Relaxed point defects in Ta6C5 (C2/m)

Each is one defect in a periodic cell, named by the atoms that it adds and removes. Nearby atoms may have rearranged, and its site needn't be the most stable one. Unless it was free, the lattice is the bulk crystal's, which may come from another functional.

One interstitial He atom (C10HeTa12), relaxed in r2SCAN with the lattice free:
23
Lattice="5.484 -0.001 0.0078 -0.9002 -4.7593 -5.152 -12.7701 0.0027 -10.32" pbc="T T T"
Ta -9.924 -4.673 -14.199
C -9.093 -3.116 -12.851
Ta -5.413 -3.014 -11.589
Ta -8.135 -1.58 -11.569
Ta -8.256 -4.672 -11.511
C -4.476 -4.674 -10.262
C -7.288 -3.093 -10.261
C -10.039 -1.468 -10.306
Ta -0.655 -4.677 -9.063
Ta -3.724 -2.874 -9.024
Ta -6.432 -1.582 -9.01
He -2.804 -4.649 -8.574
C -5.458 -3.096 -7.704
C -2.709 -1.472 -7.691
Ta -1.748 -3.002 -6.405
Ta -4.512 -1.573 -6.436
Ta 0.851 -4.675 -6.314
C -0.903 -4.674 -5.123
C 1.832 -3.118 -5.137
C -0.903 -1.494 -5.098
Ta 2.665 -1.715 -3.861
Ta -0.045 -3.008 -3.849
C 0.928 -1.493 -2.544
